Relaxed structures from a DFT study of ZnEt2 adsorbed on bare Si0.5Ge0.5(100), with buckled dimers (p(2×2))

They can include metastable forms and reference structures, such as a clean host or a free molecule. Learned potentials proposed many of the starting structures, and made any amorphous part.

A slab (C4Ge28H26Si28Zn), relaxed in r2SCAN+rVV10 with the first 32 atoms held:
87
Lattice="11.0667 0 0 0 11.0667 0 0 0 34" pbc="T T F"
H 3.598 0.842 5.015
H 9.121 0.841 5.006
H 4.704 1.916 5.021
H 10.257 1.954 5.036
H 0.807 3.582 5.037
H 6.372 3.599 5.017
H 1.93 4.685 5.029
H 7.483 4.721 5.046
H 9.133 6.326 5.044
H 3.584 6.371 5
H 4.724 7.489 5.036
H 10.237 7.505 5.044
H 0.831 9.102 5.049
H 6.342 9.119 5.042
H 1.928 10.234 5.017
H 7.467 10.225 5.018
Ge 2.767 0 5.959
Ge 8.3 0 5.959
Si 0 2.767 5.959
Ge 5.533 2.767 5.959
Ge 2.767 5.533 5.959
Si 8.3 5.533 5.959
Si 0 8.3 5.959
Si 5.533 8.3 5.959
Si 1.383 1.383 7.343
Ge 6.917 1.383 7.343
Si 4.15 4.15 7.343
Ge 9.683 4.15 7.343
Si 1.383 6.917 7.343
Si 6.917 6.917 7.343
Ge 4.15 9.683 7.343
Ge 9.683 9.683 7.343
Si 2.707 2.827 8.678
Si 0.048 5.518 8.701
Ge 5.541 5.518 8.725
Ge 2.767 8.26 8.74
Si 8.246 8.316 8.682
Si 5.535 11.065 8.719
Ge 0.009 0.039 8.762
Ge 8.348 2.721 8.785
Ge 4.1 1.415 9.992
Ge 9.659 6.918 9.966
Si 1.424 9.698 10.048
Si 6.962 4.151 10.056
Si 9.741 1.395 10.236
Si 1.348 4.138 10.153
Ge 4.158 6.884 10.227
Ge 6.886 9.674 10.163
Si 8.325 5.519 11.341
Ge 5.554 2.783 11.405
Ge 0.033 8.3 11.354
Si 2.777 11.059 11.376
Si 0.028 2.774 11.611
Si 5.523 8.293 11.618
Ge 8.343 11.056 11.614
Ge 2.703 5.495 11.653
Si 6.986 6.827 12.789
Si 1.503 1.346 12.867
Ge 9.596 4.219 12.905
Si 9.713 9.555 12.894
Si 4.031 9.679 12.861
Ge 6.964 1.487 13.004
Ge 1.317 7.042 12.996
Ge 4.063 3.976 13.052
Si 4.862 0.627 13.648
Si 0.708 10.358 13.616
Si 6.198 4.783 13.651
Si 10.528 6.052 14.167
Ge 8.757 7.745 14.175
Ge 3.166 2.153 14.536
Ge 7.896 3.255 14.521
Ge 2.37 8.797 14.47
H 0.596 3.591 15.55
H 1.853 4.823 15.596
C 10.916 5.592 15.957
Zn 7.683 8.785 15.998
C 0.915 4.505 16.058
H 4.936 10.288 16.147
H 6.189 0.478 16.202
H 9.983 5.267 16.431
H 0.169 6.502 16.477
C 5.685 10.768 16.787
H 1.134 4.242 17.096
C 6.681 9.751 17.349
H 5.131 0.216 17.578
H 6.161 9.009 17.964
H 7.403 10.247 18.005

A slab (C4Ge28H26Si28Zn), relaxed in r2SCAN+rVV10 with the first 32 atoms held:
87
Lattice="11.0667 0 0 0 11.0667 0 0 0 34" pbc="T T F"
H 3.598 0.842 5.015
H 9.121 0.841 5.006
H 4.704 1.916 5.021
H 10.257 1.954 5.036
H 0.807 3.582 5.037
H 6.372 3.599 5.017
H 1.93 4.685 5.029
H 7.483 4.721 5.046
H 9.133 6.326 5.044
H 3.584 6.371 5
H 4.724 7.489 5.036
H 10.237 7.505 5.044
H 0.831 9.102 5.049
H 6.342 9.119 5.042
H 1.928 10.234 5.017
H 7.467 10.225 5.018
Ge 2.767 0 5.959
Ge 8.3 0 5.959
Si 0 2.767 5.959
Ge 5.533 2.767 5.959
Ge 2.767 5.533 5.959
Si 8.3 5.533 5.959
Si 0 8.3 5.959
Si 5.533 8.3 5.959
Si 1.383 1.383 7.343
Ge 6.917 1.383 7.343
Si 4.15 4.15 7.343
Ge 9.683 4.15 7.343
Si 1.383 6.917 7.343
Si 6.917 6.917 7.343
Ge 4.15 9.683 7.343
Ge 9.683 9.683 7.343
Si 2.712 2.822 8.67
Si 0.039 5.516 8.701
Ge 5.55 5.514 8.725
Ge 2.766 8.263 8.738
Si 8.247 8.319 8.686
Si 5.544 11.061 8.718
Ge -0.001 0.041 8.761
Ge 8.352 2.718 8.794
Ge 4.093 1.398 9.98
Ge 9.642 6.901 9.976
Si 1.403 9.684 10.039
Si 1.341 4.124 10.134
Si 6.955 4.136 10.069
Ge 4.185 6.909 10.216
Ge 6.915 9.7 10.173
Si 9.733 1.384 10.257
Si 2.727 0.016 11.342
Ge 5.526 2.77 11.404
Si 8.274 5.543 11.377
Ge 11.008 8.349 11.351
Si 0.052 2.75 11.613
Ge 2.726 5.482 11.583
Si 5.557 8.317 11.615
Ge 8.364 11.048 11.683
Si 4.089 9.782 12.78
Si 1.494 1.299 12.881
Ge 9.592 4.176 12.904
Si 7.04 6.934 12.867
Ge 1.366 7.03 12.906
Ge 6.976 1.531 13.04
Ge 4.077 4.017 13.015
Si 9.748 9.538 12.981
Si 6.173 4.911 13.642
Si 4.838 0.748 13.653
Si 10.327 6.293 13.674
Si 0.5 10.58 14.102
Ge 2.31 8.919 14.174
Ge 3.115 2.244 14.51
Ge 7.838 3.353 14.548
Ge 8.677 7.883 14.472
H 10.442 1.97 15.516
H 9.184 0.737 15.555
C 0.121 11.032 15.9
C 10.124 1.051 16.017
Zn 3.305 7.82 16.005
H 4.755 5.02 16.164
H 6.014 6.27 16.179
H 1.056 0.285 16.372
H 10.87 10.118 16.413
C 5.246 5.776 16.785
H 9.908 1.304 17.058
C 4.238 6.779 17.351
H 5.776 5.235 17.576
H 3.483 6.262 17.952
H 4.737 7.486 18.021
